Relaxed structures: P4/nmm BiOF(001) on I-42d CuInS2(110)

6 cells of BiOF(001) on 2 of CuInS2(110), with [100] along [1-10]; the film is strained by +4.2% and −0.8% in the plane and −1.2% along its normal. The learned potential PET-MAD placed the film on the substrate, for up to three pairs of terminations. DFT then relaxed up to 6 Å on each side of the interface, with the rest of the substrate held and the rest of the film rigid, and the same atoms of each slab alone.

The interface (36 Bi, 24 Cu, 36 F, 24 In, 36 O and 48 S atoms), relaxed in r2SCAN+rVV10:
204
Lattice="4.4591 6.3681 0 -9.0945 6.3681 0 0 0 53.76" pbc="T T F"
S 1.046 3.769 6.694
S -1.272 10.137 6.694
S -1.075 0.843 6.818
S -3.393 7.211 6.818
In -5.427 5.997 7.426
In 1.35 5.997 7.426
Cu -0.854 2.984 7.494
Cu -3.172 9.352 7.494
Cu -4.719 3.312 8.676
Cu 2.058 3.312 8.676
S -2.435 3.916 8.763
In -9.027 6.399 8.843
In -2.251 6.399 8.843
S -4.753 10.284 8.763
S -6.765 7.344 8.983
S 0.012 7.344 8.983
S -5.639 4.064 10.669
S 1.138 4.064 10.669
In -1.183 3.179 10.778
Cu -5.688 6.367 10.778
Cu 1.089 6.367 10.778
In -3.501 9.547 10.778
S -3.504 7.072 10.903
S 3.273 7.072 10.903
S -6.908 7.072 12.615
S -0.131 7.072 12.615
Cu 0 0 12.727
In -4.547 3.184 12.727
In 2.229 3.184 12.727
Cu -2.318 6.368 12.727
S -2.231 4.072 12.84
S -4.549 10.441 12.84
S -1.072 0.888 14.558
S -3.39 7.256 14.558
Cu -1.159 3.184 14.671
In -5.706 6.368 14.671
In 1.071 6.368 14.671
Cu -3.477 9.552 14.671
S 1.028 3.888 14.784
S -1.29 10.256 14.784
S -2.36 3.888 16.502
S -4.678 10.256 16.502
In 0 0 16.614
Cu -4.547 3.184 16.614
Cu 2.23 3.184 16.614
In -2.318 6.368 16.614
S -6.778 7.256 16.727
S -0.001 7.257 16.727
S -5.619 4.072 18.445
S 1.157 4.073 18.445
In -1.159 3.184 18.558
Cu -5.706 6.368 18.558
Cu 1.071 6.368 18.558
In -3.477 9.552 18.558
S -3.519 7.072 18.671
S 3.257 7.072 18.671
S -6.908 7.072 20.389
S -0.131 7.072 20.389
Cu 0 0 20.502
In -4.547 3.184 20.502
In 2.23 3.184 20.502
Cu -2.318 6.368 20.502
S -2.231 4.072 20.614
S -4.549 10.441 20.614
S -1.072 0.888 22.332
S -3.39 7.256 22.332
Cu -1.159 3.184 22.445
In -5.706 6.368 22.445
In 1.071 6.368 22.445
Cu -3.477 9.552 22.445
S 1.028 3.888 22.558
S -1.29 10.256 22.558
S -2.381 3.905 24.25
S -4.664 10.244 24.268
Cu -4.571 3.214 24.424
In -2.341 6.384 24.412
Cu -6.841 9.529 24.368
In -4.619 12.721 24.369
S -6.764 7.241 24.522
S -0.022 7.279 24.491
In -1.089 3.187 26.244
S 1.198 4.097 26.185
S -5.616 4.109 26.284
Cu 1.025 6.378 26.325
In -3.466 9.568 26.343
S 3.214 7.088 26.38
Cu -5.818 6.405 26.47
S -3.595 7.093 26.46
Cu -8.794 6.264 27.735
Cu -2.032 6.294 27.806
In 0.12 9.343 28.074
In -6.781 9.439 28.141
S -2.162 4.095 28.269
S 0.013 6.961 28.272
S -6.856 7.047 28.399
S -4.556 10.488 28.357
F 1.405 3.758 29.982
F -4.77 3.354 30.167
F -1.075 0.875 30.539
F -2.507 6.511 30.472
F -5.086 8.422 30.732
F -3.053 11.626 30.829
Bi -8.006 7.508 31.335
Bi -2.793 8.626 31.326
Bi -1.828 3.374 31.398
Bi -4.957 5.589 31.388
Bi 0.337 6.628 31.382
Bi -5.632 10.817 31.442
O -0.727 5.029 32.501
O 1.464 8.242 32.515
O -3.353 4.524 32.571
O 1.882 5.6 32.628
O -1.139 7.721 32.608
O -0.331 2.419 32.687
O -3.778 7.192 32.695
O -6.767 9.359 32.68
O -1.486 10.408 32.652
O -6.384 6.661 32.78
O -4.139 9.83 32.798
O -4.569 12.484 32.756
Bi 0.757 3.911 33.935
Bi -2.323 5.981 33.921
Bi -5.348 8.221 33.947
Bi -0.102 9.234 33.919
Bi -3.015 11.358 33.938
Bi 2.912 7.073 33.952
F -1.824 3.703 34.761
F 3.292 4.814 34.846
F -4.576 5.591 34.816
F 0.505 6.805 34.757
F -7.82 8.028 34.844
F -2.36 8.928 34.824
F 0.822 4.051 36.633
F -2.209 6.173 36.633
F 3.052 7.235 36.633
F -5.241 8.296 36.633
F 0.02 9.357 36.633
F -3.011 11.48 36.633
Bi -1.826 3.505 37.495
Bi -4.857 5.627 37.495
Bi 0.404 6.689 37.495
Bi -7.889 7.75 37.495
Bi -2.628 8.811 37.495
Bi -5.659 10.934 37.495
O -0.705 5.101 38.747
O -3.737 7.224 38.747
O 1.524 8.285 38.747
O -6.768 9.346 38.747
O -1.507 10.408 38.747
O -4.539 12.53 38.747
O -0.305 2.447 38.796
O -3.337 4.57 38.796
O 1.924 5.631 38.796
O -6.368 6.693 38.796
O -1.107 7.754 38.796
O -4.139 9.877 38.796
Bi 0.803 4.032 40.047
Bi -2.228 6.155 40.047
Bi 3.033 7.216 40.047
Bi -5.26 8.277 40.047
Bi 0.001 9.339 40.047
Bi -3.03 11.462 40.047
F -1.808 3.521 40.908
F -4.839 5.644 40.908
F 0.422 6.705 40.908
F -7.871 7.766 40.908
F -2.61 8.828 40.908
F -5.641 10.951 40.908
F -1.286 1.032 42.718
F -4.318 3.155 42.718
F 0.943 4.216 42.718
F -7.349 5.277 42.718
F -2.088 6.339 42.718
F -5.12 8.461 42.718
Bi -1.939 3.358 43.621
Bi -4.971 5.48 43.621
Bi 0.29 6.542 43.621
Bi -8.002 7.603 43.621
Bi -2.741 8.665 43.621
Bi -5.773 10.787 43.621
O -0.351 2.389 44.935
O -3.383 4.511 44.935
O -0.75 5.044 44.856
O 1.878 5.573 44.935
O -6.414 6.634 44.935
O -3.782 7.167 44.856
O -1.153 7.695 44.935
O 1.479 8.228 44.856
O -6.813 9.29 44.856
O -4.185 9.818 44.935
O -1.552 10.351 44.856
O -4.584 12.474 44.856
Bi 0.652 3.842 46.186
Bi -2.38 5.964 46.186
Bi 2.882 7.026 46.186
Bi -5.411 8.087 46.186
Bi -0.15 9.148 46.186
Bi -3.182 11.271 46.186
F -1.629 3.778 47.044
F -4.66 5.901 47.044
F 0.601 6.962 47.044
F -7.692 8.024 47.044
F -2.431 9.085 47.044
F -5.462 11.208 47.044

The strained slab of P4/nmm BiOF(001) alone (36 Bi, 36 F and 36 O atoms), relaxed in r2SCAN+rVV10:
108
Lattice="4.4591 6.3681 0 -9.0945 6.3681 0 0 0 30.24" pbc="T T F"
F -1.246 1.102 6.878
F -4.282 3.231 6.878
F 0.984 4.285 6.878
F -7.311 5.35 6.878
F -2.053 6.413 6.878
F -5.082 8.535 6.878
Bi -1.967 3.302 7.714
Bi -4.998 5.423 7.715
Bi 0.263 6.486 7.714
Bi -8.029 7.545 7.713
Bi -2.768 8.607 7.714
Bi -5.801 10.73 7.713
O -0.349 2.388 9.033
O -3.379 4.51 9.034
O -0.752 5.039 8.961
O 1.881 5.572 9.033
O -6.411 6.632 9.038
O -3.783 7.162 8.964
O -1.149 7.694 9.034
O 1.48 8.222 8.961
O -6.815 9.285 8.964
O -4.183 9.817 9.035
O -1.552 10.346 8.964
O -4.583 12.467 8.963
Bi 0.695 3.879 10.274
Bi -2.336 6.002 10.275
Bi 2.926 7.062 10.274
Bi -5.367 8.125 10.274
Bi -0.105 9.185 10.275
Bi -3.137 11.307 10.274
F -1.705 3.678 11.159
F -4.735 5.797 11.157
F 0.525 6.86 11.16
F -7.771 7.922 11.156
F -2.502 8.98 11.158
F -5.54 11.106 11.16
F 0.816 4.038 12.983
F -2.216 6.161 12.983
F 3.045 7.222 12.983
F -5.247 8.283 12.983
F 0.014 9.345 12.983
F -3.018 11.467 12.983
Bi -1.832 3.492 13.845
Bi -4.864 5.615 13.845
Bi 0.397 6.676 13.845
Bi -7.895 7.737 13.845
Bi -2.634 8.799 13.845
Bi -5.666 10.922 13.845
O -0.311 2.435 15.146
O -3.343 4.557 15.146
O -0.712 5.088 15.097
O 1.918 5.619 15.146
O -6.374 6.68 15.146
O -3.743 7.211 15.097
O -1.113 7.741 15.146
O 1.518 8.272 15.097
O -6.775 9.334 15.097
O -4.145 9.864 15.146
O -1.514 10.395 15.097
O -4.545 12.518 15.097
Bi 0.797 4.019 16.397
Bi -2.235 6.142 16.397
Bi 3.026 7.204 16.397
Bi -5.266 8.265 16.397
Bi -0.005 9.326 16.397
Bi -3.036 11.449 16.397
F -1.814 3.509 17.258
F -4.845 5.631 17.258
F 0.416 6.693 17.258
F -7.877 7.754 17.258
F -2.616 8.815 17.258
F -5.647 10.938 17.258
F -1.292 1.019 19.068
F -4.324 3.142 19.068
F 0.937 4.203 19.068
F -7.355 5.265 19.068
F -2.094 6.326 19.068
F -5.126 8.449 19.068
Bi -1.945 3.345 19.972
Bi -4.977 5.468 19.972
Bi 0.284 6.529 19.972
Bi -8.008 7.59 19.972
Bi -2.747 8.652 19.972
Bi -5.779 10.775 19.972
O -0.757 5.032 21.206
O -3.788 7.154 21.206
O 1.473 8.216 21.206
O -6.82 9.277 21.206
O -1.559 10.338 21.206
O -4.59 12.461 21.206
O -0.357 2.376 21.286
O -3.389 4.499 21.286
O 1.872 5.56 21.286
O -6.42 6.621 21.286
O -1.159 7.683 21.286
O -4.191 9.806 21.286
Bi 0.646 3.829 22.536
Bi -2.386 5.952 22.536
Bi 2.875 7.013 22.536
Bi -5.417 8.075 22.536
Bi -0.156 9.136 22.536
Bi -3.188 11.259 22.536
F -1.635 3.766 23.394
F -4.667 5.888 23.394
F 0.594 6.95 23.394
F -7.698 8.011 23.394
F -2.437 9.072 23.394
F -5.469 11.195 23.394
